Relaxed structures from a DFT study of these cases:
- a regular Si-Si bond with added H near the interface of SiO2 on Si(001) (model 2)
- a regular Si-Si bond near the interface of SiO2 on Si(001) (model 2)

They can include metastable forms and reference structures, such as a clean host or a free molecule. Learned potentials proposed many of the starting structures, and made any amorphous part.

A periodic cell (H7O84Si167, charge -1), relaxed in r2SCAN:
258
Lattice="12.1738 0 0 0 12.1738 0 0.0833 -0.0539 29.9199" pbc="T T T"
H 12.127 8.175 0.052
Si 9.074 6.945 0.2
Si 7.027 10.742 0.539
Si 4.11 5.244 0.666
O 7.856 7.927 0.654
Si 0.936 0.402 0.813
O 8.613 5.567 0.916
O 3.864 6.796 1.05
H 3.529 1.23 1.113
Si 10.066 3.003 1.089
Si 11.169 7.75 1.088
O 2.048 11.417 1.135
Si 4.914 1.758 1.217
Si 0.029 4.092 1.22
Si 10.912 11.637 1.253
Si 7.321 8.834 1.935
O 2.991 9.097 1.876
Si 6.149 0.051 2.208
Si 8.74 4.587 2.226
Si 1.139 2.328 2.294
Si 4.741 3.756 2.368
Si 3.544 7.647 2.409
Si 2.517 10.56 2.449
Si 9.926 1.144 2.478
Si 12.06 6.064 2.462
Si 10.998 9.65 2.461
Si 6.745 4.27 3.529
Si 5.593 7.995 3.499
Si 7.933 0.658 3.628
Si 9.035 9.182 3.615
Si 4.357 11.492 3.61
Si 2.962 3.001 3.678
Si 1.802 6.674 3.702
Si 10.277 5.453 3.817
Si 0.641 10.218 3.824
Si 11.653 1.806 3.872
Si 6.137 6.123 4.892
Si 3.686 1.16 4.971
Si 7.316 2.474 4.984
Si 2.398 4.836 5.048
Si 9.644 7.344 5.042
Si 4.946 9.71 5.01
Si 8.493 10.99 5.009
Si 0.056 12.101 5.128
Si 10.978 3.649 5.156
Si 1.228 8.428 5.167
Si 5.498 1.825 6.346
Si 4.3 5.474 6.304
Si 1.906 0.558 6.414
Si 9.117 3.027 6.424
Si 7.863 6.698 6.403
Si 11.506 7.882 6.431
Si 3.112 9.09 6.4
Si 6.71 10.355 6.402
Si 10.335 11.536 6.395
Si 0.624 4.268 6.483
Si 6.104 0.008 7.738
Si 4.898 3.655 7.711
Si 3.689 7.266 7.741
Si 9.742 1.186 7.761
Si 1.268 2.397 7.764
Si 8.508 4.867 7.764
Si 12.149 6.085 7.819
Si 7.285 8.526 7.766
Si 10.935 9.726 7.771
Si 2.498 10.918 7.773
Si 7.926 0.571 9.119
Si 11.599 1.777 9.101
Si 3.089 3.035 9.11
Si 6.7 4.244 9.129
Si 1.844 6.71 9.118
Si 5.472 7.907 9.131
Si 9.111 9.116 9.126
Si 0.622 10.331 9.09
Si 4.308 11.567 9.129
Si 10.323 5.459 9.157
Si 3.692 1.208 10.497
Si 7.303 2.383 10.472
Si 10.969 3.593 10.453
Si 2.476 4.872 10.452
Si 6.111 6.093 10.48
Si 9.718 7.313 10.496
Si 1.22 8.541 10.482
Si 4.88 9.743 10.493
Si 8.522 10.93 10.506
Si 0.036 12.135 10.487
Si 9.149 2.946 11.804
Si 0.632 4.251 11.769
Si 4.294 5.489 11.829
Si 11.548 7.937 11.836
Si 3.03 9.185 11.839
Si 10.382 11.507 11.849
Si 1.868 0.572 11.857
Si 5.507 1.792 11.889
Si 7.908 6.721 11.872
Si 6.704 10.311 11.874
Si 1.264 2.446 13.129
Si 8.544 4.81 13.077
Si 12.153 6.07 13.102
Si 3.7 7.364 13.124
Si 9.735 1.124 13.211
Si 4.948 3.675 13.203
Si 7.327 8.545 13.297
Si 10.987 9.732 13.293
Si 2.442 10.954 13.32
Si 6.039 12.092 13.263
Si 10.33 5.401 14.438
Si 1.814 6.758 14.358
Si 11.615 1.813 14.458
Si 3.095 3.053 14.485
Si 6.872 4.103 14.537
Si 7.908 0.402 14.58
Si 5.458 7.939 14.576
Si 9.183 9.138 14.697
Si 0.61 10.367 14.729
Si 4.26 11.504 14.751
Si 2.444 4.959 15.66
O 6.773 5.18 15.749
Si 7.409 2.27 15.848
Si 10.943 3.593 15.808
Si 9.788 7.176 15.839
Si 3.656 1.292 15.936
Si 1.292 8.431 15.944
Si 12.169 0.144 15.999
Si 4.876 9.616 16.136
Si 8.537 10.925 16.167
Si 6.127 6.591 16.349
H 8.638 6.795 16.721
Si 0.588 4.472 16.956
Si 3.953 6.073 17.053
Si 11.738 7.363 17.108
Si 10.131 0.251 17.234
Si 5.526 1.998 17.194
Si 9.332 2.557 17.182
Si 1.802 0.905 17.331
Si 3.222 8.31 17.329
Si 6.763 9.983 17.547
O 0.079 5.896 17.634
O 5.267 3.411 17.956
H 2.183 11.949 18.217
O 5.9 0.925 18.356
Si 1.463 2.985 18.505
O 11.412 8.155 18.489
O 9.109 3.326 18.647
Si 4.216 4.434 18.665
O 2.962 8.645 18.931
Si 6.01 11.633 19.023
O 2.896 3.553 19.066
O 9.889 10.154 19.193
O 8.872 7.811 19.333
Si 7.33 8.418 19.337
Si 10.495 11.64 19.391
Si 10.265 8.625 19.5
O 6.276 7.194 19.595
O 4.539 11.296 19.644
O 0.463 2.896 19.786
O 12.064 11.646 19.86
O 4.909 4.944 20.044
Si 8.892 3.205 20.25
O 7.053 11.717 20.272
Si 2.925 8.343 20.52
O 9.654 0.086 20.637
O 7.885 1.986 20.555
H 7.233 9.24 20.567
Si 5.37 6.367 20.652
O 2.332 0.002 20.811
Si 8.126 0.463 21.034
O 10.309 2.906 20.972
O 8.227 4.503 20.971
O 4.033 7.24 20.979
O 1.428 7.91 20.956
O 10.95 8.611 20.958
Si 3.66 11.245 20.99
Si 11.892 2.729 21.196
Si 0.752 12.077 21.172
O 3.245 9.719 21.301
Si 12.176 7.881 21.713
O 0.153 1.28 21.77
O 11.719 6.334 21.793
O 6.263 5.965 21.961
O 4.563 11.739 22.232
O 0.147 3.815 22.302
Si 7.321 4.778 22.301
O 0.651 10.949 22.302
H 7.969 0.314 22.485
O 6.59 3.395 22.76
Si 12.017 5.254 22.94
O 0.075 8.598 23.179
O 8.239 5.218 23.575
Si 12.21 10.175 23.557
O 1.151 5.771 23.718
Si 4.587 0.011 23.774
O 4.944 1.579 23.786
O 10.705 10.736 23.789
O 10.817 5.271 24.008
Si 6.111 2.632 24.105
O 3.127 11.898 24.416
Si 9.419 4.777 24.598
O 5.697 11.4 24.637
O 9.534 3.162 24.718
O 7.321 1.831 24.844
O 8.198 10.637 24.769
O 0.956 10.451 24.873
O 3.24 5.202 25.017
O 5.605 6.355 24.964
O 6.312 8.88 24.954
Si 9.72 11.086 25.022
O 5.504 3.744 25.099
O 9.664 0.527 25.235
Si 1.655 5.392 25.187
Si 6.719 10.392 25.348
Si 8.829 1.904 25.44
Si 4.747 5.095 25.504
Si 2.376 10.953 25.482
O 0.979 3.966 25.612
Si 6.048 7.603 25.887
O 3.314 9.692 25.876
O 9.202 5.45 26.062
O 1.288 6.612 26.194
O 10.297 10.165 26.221
O 2.915 2.429 26.568
O 7.387 7.248 26.72
O 0.452 1.544 26.812
Si 1.381 2.897 26.769
O 4.864 7.907 26.946
O 2.14 11.73 26.878
O 8.776 2.228 27.021
O 6.672 10.533 26.981
O 4.728 5.159 27.122
H 3.631 2.655 27.172
Si 8.284 6.021 27.265
Si 3.731 8.995 27.287
O 12.017 8.493 27.49
Si 1.093 7.423 27.585
Si 11.121 9.863 27.565
Si 0.899 0.217 27.666
O 7.307 4.814 27.755
O 11.995 11.201 27.846
O 2.424 8.293 27.93
O 5.438 2.916 28.077
O 1.145 3.68 28.147
Si 5.774 4.508 28.152
O 5.51 0.293 28.262
O 4.411 10.06 28.314
Si 5.833 10.865 28.357
O 9.28 0.144 28.491
Si 8.881 1.715 28.534
O 9.162 6.585 28.511
O 0.922 6.269 28.727
O 9.999 9.775 28.757
Si 5.867 1.673 29.041
O 1.273 0.731 29.159
O 7.462 1.821 29.295
Si 1.314 4.779 29.299
O 9.886 2.639 29.396
O 5.498 5.123 29.612
Si 9.391 11.085 29.581
O 2.889 4.715 29.743

A periodic cell (H7O84Si167, charge -1), relaxed in r2SCAN:
258
Lattice="12.1738 0 0 0 12.1738 0 0.0833 -0.0539 29.9199" pbc="T T T"
H 12.107 8.173 0.054
Si 9.063 6.946 0.215
Si 7.029 10.745 0.544
Si 4.101 5.235 0.669
O 7.842 7.928 0.66
Si 0.93 0.407 0.821
O 8.596 5.567 0.923
H 3.522 1.228 1.098
Si 10.057 3.006 1.093
O 3.838 6.785 1.051
Si 11.156 7.751 1.097
O 2.037 11.415 1.136
Si 4.907 1.755 1.217
Si 0.02 4.095 1.225
Si 10.905 11.641 1.26
Si 7.307 8.835 1.942
O 2.973 9.09 1.874
Si 6.138 0.048 2.214
Si 8.727 4.587 2.234
Si 1.128 2.33 2.302
Si 4.731 3.75 2.373
Si 3.526 7.641 2.411
Si 2.503 10.554 2.45
Si 9.91 1.147 2.478
Si 12.046 6.064 2.469
Si 10.982 9.652 2.466
Si 6.732 4.267 3.538
Si 5.575 7.99 3.502
Si 7.92 0.657 3.636
Si 9.02 9.183 3.622
Si 4.341 11.485 3.611
Si 2.951 2.997 3.684
Si 1.787 6.67 3.708
Si 10.262 5.455 3.824
Si 0.627 10.217 3.825
Si 11.635 1.808 3.874
Si 6.119 6.12 4.901
Si 3.668 1.15 4.974
Si 7.299 2.471 4.993
Si 9.625 7.344 5.049
Si 4.924 9.703 5.013
Si 8.477 10.989 5.018
Si 2.384 4.831 5.053
Si 0.035 12.101 5.125
Si 10.96 3.649 5.16
Si 1.205 8.424 5.169
Si 5.476 1.816 6.349
Si 4.28 5.472 6.315
Si 1.88 0.556 6.414
Si 9.102 3.026 6.431
Si 7.845 6.699 6.413
Si 11.486 7.883 6.439
Si 3.086 9.085 6.401
Si 6.689 10.348 6.402
Si 10.323 11.536 6.402
Si 0.609 4.264 6.486
Si 6.083 -0.003 7.74
Si 4.871 3.643 7.716
Si 3.665 7.269 7.75
Si 9.728 1.184 7.769
Si 1.241 2.39 7.771
Si 8.491 4.864 7.771
Si 12.133 6.081 7.818
Si 7.268 8.528 7.778
Si 10.916 9.726 7.784
Si 2.463 10.912 7.769
Si 7.913 0.552 9.114
Si 11.577 1.776 9.124
Si 3.055 3.03 9.12
Si 6.675 4.226 9.121
Si 1.816 6.714 9.127
Si 5.448 7.916 9.133
Si 9.095 9.12 9.14
Si 0.599 10.332 9.112
Si 4.272 11.555 9.113
Si 10.313 5.454 9.159
Si 7.284 2.361 10.449
Si 3.656 1.188 10.488
Si 10.935 3.593 10.47
Si 2.424 4.872 10.459
Si 6.1 6.088 10.451
Si 9.707 7.305 10.485
Si 1.194 8.537 10.508
Si 4.861 9.759 10.489
Si 8.507 10.933 10.524
Si 12.182 12.131 10.517
Si 5.487 1.756 11.849
Si 9.102 2.936 11.802
Si 0.582 4.267 11.805
Si 4.271 5.479 11.796
Si 7.9 6.705 11.84
Si 3.019 9.196 11.846
Si 1.847 0.567 11.882
Si 11.517 7.937 11.866
Si 6.683 10.31 11.871
Si 10.363 11.504 11.895
Si 1.239 2.45 13.144
Si 4.903 3.628 13.13
Si 8.497 4.807 13.08
Si 3.651 7.343 13.102
Si 9.729 1.15 13.231
Si 12.086 6.078 13.162
Si 7.387 8.505 13.283
Si 10.979 9.729 13.346
Si 6.052 12.109 13.256
Si 2.441 10.947 13.354
Si 1.797 6.731 14.376
Si 11.604 1.848 14.498
Si 3.101 3.018 14.474
Si 6.71 4.259 14.49
Si 10.234 5.42 14.494
Si 5.462 7.94 14.478
Si 7.876 0.544 14.6
Si 9.128 9.283 14.742
Si 0.613 10.359 14.775
Si 4.294 11.491 14.751
Si 8.665 7.039 15.163
Si 2.547 4.952 15.656
Si 7.407 2.471 15.841
Si 6.162 6.144 15.778
Si 10.997 3.669 15.857
Si 12.164 0.165 16.031
Si 3.692 1.276 15.955
Si 1.336 8.402 15.969
Si 4.932 9.566 16.115
Si 8.514 11.066 16.188
O 7.636 6.656 16.455
H 10.643 7.045 16.571
Si 0.71 4.459 17.007
Si 4.152 6.001 17.05
Si 5.591 1.987 17.194
Si 9.353 2.645 17.2
Si 10.122 0.333 17.276
Si 11.916 7.297 17.277
Si 3.311 8.252 17.3
Si 1.837 0.866 17.352
Si 6.812 9.963 17.544
O 0.339 5.869 17.802
O 5.336 3.325 18.09
H 2.209 11.878 18.202
O 6.048 0.844 18.253
Si 1.524 2.931 18.535
O 11.547 8.128 18.612
O 9.112 3.39 18.671
Si 4.282 4.38 18.719
O 3.022 8.553 18.902
Si 6.045 11.599 19.014
O 2.937 3.546 19.108
O 9.989 10.16 19.139
O 8.96 7.822 19.344
Si 7.402 8.379 19.314
Si 10.518 11.667 19.408
O 6.344 7.134 19.504
Si 10.347 8.647 19.534
O 4.549 11.377 19.622
O 0.503 2.877 19.801
O 12.087 11.7 19.878
O 4.927 4.952 20.091
Si 8.916 3.202 20.266
O 7.069 11.692 20.276
O 7.915 1.968 20.543
Si 2.977 8.343 20.506
H 7.248 9.184 20.549
Si 5.438 6.383 20.637
O 9.659 0.03 20.681
O 2.353 0.041 20.82
Si 8.134 0.447 21.045
O 10.336 2.868 20.961
O 8.275 4.494 21.012
O 4.128 7.289 20.977
O 1.486 7.914 20.973
O 10.998 8.68 21.011
Si 3.681 11.283 20.975
Si 11.919 2.734 21.208
O 3.272 9.749 21.234
Si 0.777 12.106 21.195
Si 12.23 7.914 21.735
O 0.186 1.302 21.817
O 11.742 6.376 21.802
O 6.344 6.014 21.942
O 4.581 11.742 22.231
O 0.147 3.85 22.29
Si 7.354 4.797 22.321
O 0.685 10.962 22.31
H 7.946 0.321 22.494
O 6.583 3.43 22.76
Si 12.028 5.285 22.943
O 0.145 8.617 23.206
O 8.251 5.222 23.611
Si 0.069 10.197 23.573
O 1.166 5.784 23.723
Si 4.612 0.018 23.774
O 4.971 1.586 23.776
O 10.729 10.74 23.791
O 10.827 5.298 24.009
Si 6.126 2.649 24.104
O 3.155 11.915 24.426
Si 9.444 4.784 24.621
O 5.724 11.404 24.629
O 9.573 3.17 24.729
O 7.35 1.852 24.824
O 8.219 10.637 24.77
O 0.975 10.494 24.891
O 3.247 5.198 25.021
O 5.607 6.357 24.958
O 6.331 8.881 24.951
Si 9.741 11.09 25.023
O 5.515 3.746 25.11
O 9.681 0.532 25.231
Si 1.663 5.394 25.193
Si 6.739 10.393 25.349
Si 8.852 1.911 25.439
Si 4.755 5.097 25.51
Si 2.401 10.979 25.499
O 0.981 3.968 25.605
Si 6.059 7.603 25.882
O 3.329 9.708 25.882
O 9.227 5.446 26.087
O 1.296 6.609 26.204
O 10.317 10.171 26.222
O 2.919 2.461 26.581
O 7.397 7.24 26.711
O 0.46 1.547 26.813
Si 1.378 2.908 26.773
O 4.875 7.913 26.938
O 2.167 11.754 26.896
O 8.78 2.228 27.02
O 6.682 10.535 26.98
O 4.738 5.17 27.126
H 3.626 2.663 27.203
Si 8.291 6.02 27.277
Si 3.744 9 27.288
O 12.029 8.496 27.494
Si 1.104 7.426 27.593
Si 11.136 9.868 27.571
Si 0.911 0.226 27.675
O 7.311 4.814 27.764
O 12.016 11.202 27.848
O 2.437 8.297 27.928
O 5.436 2.92 28.082
O 1.116 3.695 28.144
Si 5.777 4.512 28.161
O 5.517 0.296 28.256
O 4.425 10.06 28.318
Si 5.845 10.869 28.36
O 9.282 0.147 28.491
Si 8.881 1.717 28.535
O 9.158 6.592 28.524
O 0.934 6.279 28.74
O 10.008 9.783 28.757
Si 5.867 1.675 29.044
O 1.27 0.745 29.169
O 7.461 1.824 29.293
Si 1.31 4.781 29.305
O 9.884 2.645 29.396
O 5.494 5.125 29.619
Si 9.394 11.089 29.583
O 2.888 4.697 29.734

A periodic cell (H7O84Si167, charge -1), relaxed in r2SCAN:
258
Lattice="12.1738 0 0 0 12.1738 0 0.0833 -0.0539 29.9199" pbc="T T T"
H 12.128 8.185 0.056
Si 9.078 6.955 0.207
Si 7.034 10.752 0.541
Si 4.117 5.252 0.671
O 7.859 7.937 0.66
Si 0.945 0.412 0.817
O 8.614 5.577 0.921
H 3.534 1.238 1.109
Si 10.069 3.013 1.089
O 3.867 6.802 1.059
Si 11.172 7.76 1.094
O 2.052 11.424 1.143
Si 4.92 1.765 1.221
Si 0.033 4.102 1.223
Si 10.917 11.647 1.257
Si 7.323 8.845 1.94
O 2.992 9.103 1.885
Si 6.152 0.057 2.215
Si 8.742 4.596 2.231
Si 1.142 2.338 2.299
Si 4.745 3.763 2.374
Si 3.547 7.654 2.418
Si 9.928 1.154 2.479
Si 12.063 6.073 2.467
Si 11 9.66 2.467
Si 2.519 10.567 2.458
Si 6.748 4.279 3.537
Si 5.595 8.005 3.508
Si 7.936 0.667 3.636
Si 9.038 9.193 3.622
Si 4.358 11.5 3.619
Si 2.965 3.009 3.684
Si 1.804 6.68 3.71
Si 10.279 5.462 3.823
Si 0.643 10.226 3.832
Si 11.653 1.815 3.876
Si 6.138 6.132 4.901
Si 3.685 1.168 4.982
Si 7.317 2.483 4.993
Si 9.645 7.353 5.047
Si 4.946 9.719 5.021
Si 8.496 10.999 5.018
Si 2.398 4.841 5.058
Si 0.054 12.11 5.133
Si 10.978 3.658 5.16
Si 1.228 8.434 5.174
Si 4.299 5.484 6.314
Si 1.901 0.566 6.423
Si 5.497 1.834 6.356
Si 9.12 3.037 6.432
Si 7.864 6.708 6.411
Si 11.506 7.891 6.438
Si 3.11 9.097 6.41
Si 6.712 10.364 6.41
Si 10.338 11.544 6.406
Si 0.622 4.271 6.492
Si 6.107 0.017 7.747
Si 4.893 3.664 7.722
Si 9.745 1.196 7.771
Si 1.253 2.397 7.78
Si 8.51 4.877 7.771
Si 12.146 6.091 7.823
Si 3.687 7.275 7.754
Si 7.288 8.536 7.776
Si 10.936 9.733 7.783
Si 2.49 10.925 7.782
Si 7.932 0.584 9.127
Si 11.587 1.777 9.135
Si 3.075 3.042 9.116
Si 6.699 4.253 9.133
Si 1.836 6.72 9.127
Si 5.475 7.92 9.141
Si 9.114 9.123 9.139
Si 0.618 10.342 9.112
Si 4.304 11.574 9.127
Si 10.325 5.467 9.167
Si 3.68 1.211 10.493
Si 7.306 2.395 10.478
Si 10.951 3.604 10.478
Si 2.447 4.875 10.459
Si 6.117 6.103 10.486
Si 9.73 7.32 10.508
Si 1.212 8.547 10.5
Si 4.886 9.761 10.501
Si 8.535 10.946 10.513
Si 12.191 12.127 10.53
Si 9.127 2.973 11.838
Si 0.607 4.264 11.8
Si 4.282 5.485 11.809
Si 3.03 9.205 11.841
Si 1.868 0.576 11.87
Si 5.498 1.794 11.871
Si 7.919 6.731 11.879
Si 11.545 7.952 11.87
Si 6.714 10.348 11.87
Si 10.368 11.483 11.912
Si 1.259 2.448 13.139
Si 8.531 4.837 13.132
Si 12.11 6.08 13.141
Si 3.657 7.349 13.098
Si 9.73 1.142 13.226
Si 4.927 3.666 13.175
Si 7.378 8.592 13.27
Si 2.435 10.957 13.339
Si 6.051 12.127 13.268
Si 10.941 9.688 13.386
Si 1.802 6.752 14.368
Si 11.621 1.806 14.469
Si 3.1 3.044 14.487
Si 6.746 4.289 14.546
Si 10.291 5.457 14.521
Si 5.463 7.974 14.454
Si 7.888 0.514 14.609
Si 4.275 11.504 14.747
Si 9.152 9.018 14.835
Si 0.613 10.348 14.753
Si 2.533 4.979 15.669
Si 10.982 3.611 15.793
Si 6.246 6.242 15.788
Si 7.409 2.449 15.853
Si 12.168 0.138 16.013
Si 3.678 1.29 15.953
Si 1.23 8.386 15.963
Si 4.883 9.572 16.104
Si 8.515 10.958 16.14
Si 9.377 6.87 16.161
O 7.639 6.885 16.401
Si 0.625 4.507 16.957
Si 4.175 6.038 17.019
Si 11.569 7.317 17.059
Si 10.111 0.268 17.23
Si 5.573 1.997 17.194
Si 9.363 2.598 17.184
H 9.46 5.783 17.24
Si 1.806 0.92 17.337
Si 3.238 8.249 17.274
Si 6.768 9.969 17.524
O 0.079 5.913 17.616
O 5.307 3.348 18.063
H 2.188 11.972 18.233
O 6.02 0.873 18.275
Si 1.467 3.009 18.505
O 11.399 8.142 18.469
O 9.136 3.308 18.673
Si 4.261 4.413 18.69
O 3.019 8.561 18.886
Si 6.037 11.611 19.003
O 2.895 3.604 19.058
O 9.911 10.172 19.187
Si 7.321 8.393 19.306
O 8.874 7.841 19.355
Si 10.503 11.662 19.387
O 6.289 7.126 19.479
Si 10.283 8.641 19.491
O 4.548 11.368 19.62
O 0.473 2.914 19.791
O 12.076 11.684 19.852
O 4.893 4.946 20.085
O 7.081 11.695 20.25
Si 8.91 3.194 20.27
Si 2.96 8.341 20.486
H 7.129 9.191 20.542
O 9.669 0.09 20.648
O 7.893 1.981 20.585
Si 5.405 6.377 20.627
O 2.344 0.036 20.806
O 1.469 7.903 20.938
O 10.99 8.631 20.943
Si 8.135 0.449 21.036
O 10.322 2.9 20.999
O 8.251 4.502 20.977
O 4.1 7.285 20.976
Si 3.67 11.276 20.965
Si 11.909 2.744 21.206
O 3.251 9.744 21.224
Si 0.765 12.101 21.167
Si 12.212 7.893 21.694
O 0.177 1.3 21.782
O 11.743 6.351 21.789
O 6.325 6.015 21.926
O 4.571 11.733 22.223
O 0.165 3.835 22.305
Si 7.347 4.804 22.298
O 0.668 10.965 22.289
H 7.958 0.277 22.481
O 6.58 3.441 22.759
Si 12.034 5.276 22.941
O 0.116 8.612 23.161
Si 12.232 10.187 23.545
O 8.258 5.233 23.579
O 1.168 5.788 23.722
Si 4.606 0.017 23.763
O 4.969 1.585 23.762
O 10.723 10.737 23.784
O 10.833 5.295 24.009
Si 6.121 2.651 24.095
O 3.148 11.915 24.415
Si 9.439 4.793 24.602
O 5.716 11.406 24.624
O 9.56 3.178 24.723
O 7.342 1.855 24.823
O 8.215 10.643 24.768
O 0.974 10.47 24.862
O 3.251 5.218 25.026
O 5.622 6.355 24.962
O 6.33 8.885 24.952
Si 9.738 11.095 25.015
O 5.502 3.742 25.108
O 9.678 0.539 25.222
Si 1.665 5.404 25.192
Si 6.735 10.399 25.344
Si 8.846 1.917 25.432
Si 4.758 5.101 25.509
Si 2.392 10.97 25.478
O 0.99 3.977 25.612
Si 6.061 7.607 25.884
O 3.326 9.707 25.872
O 9.216 5.462 26.067
O 1.292 6.621 26.2
O 10.315 10.183 26.219
O 2.925 2.448 26.576
O 7.395 7.254 26.724
O 0.463 1.557 26.818
Si 1.389 2.912 26.774
O 4.87 7.915 26.935
O 2.151 11.745 26.875
O 8.782 2.231 27.015
O 6.682 10.546 26.977
O 4.743 5.172 27.127
H 3.639 2.67 27.184
Si 8.294 6.029 27.271
Si 3.741 9.005 27.281
O 12.027 8.506 27.494
Si 1.103 7.436 27.589
Si 11.133 9.877 27.567
Si 0.912 0.229 27.669
O 7.319 4.82 27.762
O 2.436 8.306 27.927
O 12.009 11.213 27.851
O 5.443 2.927 28.084
O 1.147 3.698 28.149
Si 5.785 4.518 28.159
O 5.517 0.303 28.262
O 4.424 10.067 28.31
Si 5.844 10.875 28.355
O 9.29 0.155 28.492
Si 8.887 1.724 28.53
O 9.168 6.596 28.517
O 0.934 6.285 28.736
O 10.008 9.788 28.756
Si 5.874 1.682 29.044
O 1.287 0.739 29.163
O 7.469 1.829 29.293
Si 1.322 4.792 29.304
O 9.89 2.652 29.395
O 5.506 5.134 29.618
Si 9.399 11.096 29.583
O 2.896 4.723 29.746
